Relaxed structures from a DFT study of Ag on B's site in free-standing monolayer h-BN

They can include metastable forms and reference structures, such as a clean host or a free molecule. Learned potentials proposed many of the starting structures, and made any amorphous part.

A slab (AgB80N81, charge -1, net moment 1 μB), relaxed in rev-vdW-DF2:
162
Lattice="22.5838 0 0 -11.2919 19.5581 0 0 0 16" pbc="T T F"
Ag 0.068 0.041 6.688
N 9.748 18.667 7.754
N 0.035 1.669 8.014
N -9.826 18.754 8.008
B 9.946 17.366 8.238
B 8.72 19.489 8.239
N 20.062 1.431 8.328
B -1.253 2.188 8.314
N 11.271 16.659 8.327
B -10.022 17.38 8.311
B 1.274 2.219 8.392
B -8.732 19.551 8.391
N 2.538 1.465 8.474
B 18.839 2.149 8.62
B 11.28 15.241 8.619
B 3.763 2.172 8.748
N -1.26 3.632 8.659
N 18.823 3.611 8.746
N 1.273 3.65 8.73
N 12.539 14.496 8.746
N 8.755 16.637 8.731
N -8.777 16.651 8.659
N -7.494 18.835 8.731
N 7.493 18.821 8.732
N 17.567 1.443 8.793
B -2.506 4.34 8.78
B 0 4.343 8.779
N 10.033 14.492 8.792
B -8.786 15.218 8.78
B -7.53 17.386 8.78
B 7.517 17.379 8.843
B 5.028 0 8.89
N 5.026 1.452 8.882
B 16.324 2.164 8.92
N 3.771 3.627 8.881
N 16.314 3.617 8.918
B 17.577 4.332 8.871
B 2.514 4.353 8.889
N -2.509 5.792 8.932
N 17.569 5.788 8.95
N 11.29 12.32 8.918
N 13.797 12.321 8.95
B 10.036 13.055 8.92
B 12.54 13.056 8.871
N -7.53 14.489 8.932
B 8.773 15.215 8.874
B 6.271 19.548 8.875
N 15.061 1.447 9.046
B 6.27 2.172 9.008
N 6.277 3.624 9.037
B 5.017 4.344 9.007
B 15.064 4.341 8.995
N 0 5.794 8.963
N 2.513 5.801 9.037
N 15.059 5.793 9.008
B -3.76 6.513 8.981
B -1.254 6.512 9.002
B 13.806 6.519 9.04
B 16.317 6.513 8.998
N 13.803 7.969 9.038
N 16.312 7.966 9.035
B 12.548 8.697 9.04
B 15.058 8.694 9.036
N 12.546 10.145 9.008
N 15.055 10.144 9.035
B 11.291 10.876 8.995
B 13.799 10.874 8.998
N 8.784 12.32 9.046
B -7.532 13.046 8.981
B -6.279 15.216 9.002
N -6.275 16.661 8.964
N -5.011 18.834 9.038
B 7.528 -0.001 9.109
N 7.53 1.449 9.092
B 8.782 2.172 9.132
B 13.81 2.17 9.089
N 8.785 3.623 9.121
N 11.296 3.622 9.124
N 13.806 3.62 9.056
B 7.528 4.346 9.096
B 10.04 4.346 9.122
B 12.552 4.345 9.086
N 5.02 5.796 9.091
N 7.53 5.797 9.121
N 10.04 5.797 9.112
N 12.55 5.795 9.07
B 1.252 6.514 9.055
B 3.763 6.519 9.108
B 6.272 6.519 9.131
B 8.784 6.521 9.122
B 11.295 6.521 9.086
N -3.764 7.965 9.06
N -1.256 7.964 9.107
N 8.785 7.971 9.124
N 11.294 7.971 9.07
B -5.017 8.69 9.066
B -2.51 8.687 9.116
B 10.039 8.698 9.086
N -5.02 10.14 9.1
N 10.038 10.146 9.056
B -6.275 10.868 9.066
B 8.784 10.875 9.089
N -6.276 12.316 9.06
B -5.023 13.041 9.116
B 7.528 13.044 9.109
N -5.022 14.488 9.107
N 7.524 14.484 9.066
B 6.274 15.214 9.131
N 6.266 16.656 9.069
B -5.025 17.385 9.056
B 5.021 17.385 9.132
N 5.013 18.831 9.066
B 3.768 19.555 9.109
B 10.038 -0.001 9.201
B 12.55 -0.001 9.202
N 10.039 1.449 9.171
N 12.551 1.448 9.157
B 11.296 2.172 9.154
N 1.253 7.965 9.157
N 3.764 7.969 9.184
N 6.275 7.97 9.171
B -0.003 8.687 9.169
B 2.507 8.689 9.205
B 5.018 8.693 9.201
B 7.529 8.696 9.153
N -2.512 10.138 9.174
N -0.003 10.138 9.235
N 5.019 10.142 9.236
N 7.53 10.145 9.156
B -3.766 10.864 9.151
B -1.258 10.862 9.227
B 6.274 10.869 9.202
N -3.767 12.314 9.174
N 6.273 12.315 9.202
B -2.514 13.038 9.227
B 5.019 13.04 9.249
N -2.514 14.487 9.235
N 5.017 14.486 9.238
B -3.77 15.212 9.17
N -3.767 16.66 9.158
N 3.762 16.66 9.238
B -2.514 17.384 9.206
B 2.511 17.385 9.25
N -2.508 18.833 9.185
N 0 18.833 9.237
N 2.509 18.833 9.202
N 2.507 10.139 9.262
B 1.252 10.862 9.272
B 3.763 10.865 9.267
N -1.258 12.312 9.262
N 1.252 12.312 9.306
N 3.762 12.313 9.291
B -0.003 13.037 9.295
B 2.508 13.038 9.308
N -0.004 14.486 9.306
N 2.507 14.486 9.312
B -1.259 15.211 9.272
B 1.253 15.211 9.308
B 3.765 15.213 9.269
N -1.258 16.66 9.262
N 1.253 16.66 9.291
B -0.001 17.384 9.268

A slab (AgB80N81, charge -2), relaxed in rev-vdW-DF2:
162
Lattice="22.5838 0 0 -11.2919 19.5581 0 0 0 16" pbc="T T F"
Ag 0 0 6.526
N 0 1.73 7.887
N -9.794 18.693 7.887
N 9.794 18.693 7.887
B -1.229 2.224 8.321
B 1.229 2.224 8.321
B -9.98 17.382 8.321
B 9.98 17.382 8.321
B -8.751 19.51 8.321
B 8.751 19.51 8.321
N 2.522 1.456 8.396
N 20.061 1.456 8.396
N 11.292 16.645 8.396
B 3.731 2.154 8.724
B 18.853 2.154 8.724
B 11.292 15.25 8.724
N -1.265 3.647 8.801
N 1.265 3.647 8.802
N -8.766 16.639 8.801
N 8.766 16.639 8.801
N -7.501 18.83 8.801
N 7.501 18.83 8.801
N 5.016 1.448 8.899
N 17.568 1.448 8.898
N 3.762 3.62 8.899
N 18.822 3.62 8.899
B 0 4.339 8.911
N 10.038 14.491 8.898
N 12.546 14.491 8.899
B -7.534 17.389 8.91
B 7.534 17.389 8.91
B 6.253 2.164 9.046
B 16.331 2.164 9.046
B -2.5 4.342 8.955
B 2.5 4.342 8.955
B 5.001 4.333 9.046
B 17.583 4.333 9.046
B 10.04 13.061 9.046
B 12.544 13.061 9.046
B -8.781 15.222 8.954
B 8.781 15.222 8.954
B -6.281 19.552 8.954
B 6.281 19.552 8.954
N 6.27 3.62 9.076
N 16.314 3.62 9.076
N -2.51 5.797 9.147
N 0 5.795 9.137
N 2.51 5.797 9.147
N 11.292 12.318 9.076
N -7.526 14.486 9.146
N 7.526 14.486 9.146
N -6.273 16.66 9.137
N 6.273 16.66 9.136
N -5.016 18.833 9.146
N 5.016 18.833 9.146
N 7.522 1.447 9.165
N 15.062 1.447 9.165
B 8.772 2.168 9.219
B 13.812 2.168 9.219
N 8.779 3.62 9.206
N 11.292 3.621 9.248
N 13.804 3.62 9.206
B 7.517 4.34 9.164
B 10.033 4.343 9.23
B 12.55 4.343 9.23
B 15.067 4.34 9.164
N 5.014 5.791 9.166
N 7.525 5.793 9.206
N 10.036 5.794 9.228
N 12.548 5.794 9.228
N 15.059 5.793 9.206
N 17.57 5.791 9.166
B -3.757 6.512 9.21
B -1.251 6.509 9.208
B 1.251 6.509 9.208
B 3.757 6.512 9.21
B 6.264 6.513 9.22
B 8.778 6.518 9.23
B 11.292 6.519 9.23
B 13.806 6.518 9.23
B 16.32 6.513 9.22
N 8.781 7.969 9.248
N 11.292 7.969 9.229
N 13.802 7.969 9.248
B 10.036 8.698 9.23
B 12.548 8.698 9.23
N 10.037 10.145 9.206
N 12.547 10.145 9.206
B 8.784 10.877 9.22
B 11.292 10.879 9.165
B 13.8 10.877 9.22
N 8.784 12.32 9.166
N 13.8 12.32 9.166
B -7.53 13.048 9.21
B 7.53 13.048 9.209
B -6.28 15.22 9.208
B 6.28 15.22 9.207
B -5.029 17.387 9.208
B 5.029 17.387 9.207
B -3.774 19.555 9.209
B 3.774 19.555 9.209
B 10.033 -0.002 9.319
B 12.55 -0.002 9.319
N 10.035 1.448 9.279
N 12.549 1.448 9.279
B 11.292 2.17 9.272
N -3.763 7.967 9.31
N -1.254 7.966 9.33
N 1.254 7.966 9.33
N 3.763 7.967 9.31
N 6.271 7.966 9.28
N 16.313 7.966 9.28
B -5.015 8.69 9.32
B 5.015 8.69 9.32
B 7.525 8.694 9.272
B 15.059 8.694 9.272
N 7.528 10.144 9.28
N 15.055 10.144 9.28
B -6.274 10.87 9.32
B 6.274 10.87 9.32
N -6.274 12.316 9.31
N 6.274 12.316 9.31
N -5.02 14.489 9.329
N 5.02 14.489 9.329
N -3.766 16.661 9.329
N 3.766 16.661 9.329
N -2.511 18.833 9.309
N 2.511 18.833 9.309
B -2.507 8.687 9.356
B 0 8.685 9.37
B 2.507 8.687 9.356
N -5.019 10.141 9.361
N -2.509 10.14 9.417
N 0 10.14 9.436
N 2.509 10.14 9.416
N 5.019 10.141 9.361
B -3.764 10.865 9.402
B -1.255 10.863 9.445
B 1.255 10.863 9.445
B 3.764 10.865 9.402
N -3.765 12.315 9.416
N 3.765 12.315 9.416
B -5.023 13.044 9.356
B -2.512 13.04 9.445
B 2.512 13.04 9.444
B 5.022 13.044 9.356
N -2.511 14.488 9.435
N 2.511 14.488 9.435
B -3.77 15.215 9.369
B -1.257 15.213 9.444
B 1.257 15.213 9.444
B 3.77 15.215 9.369
N -1.256 16.661 9.415
N 1.256 16.661 9.415
B -2.516 17.386 9.355
B 0 17.385 9.401
B 2.516 17.386 9.355
N 0 18.834 9.36
N -1.255 12.314 9.47
N 1.255 12.314 9.47
B 0 13.039 9.474
N 0 14.488 9.469
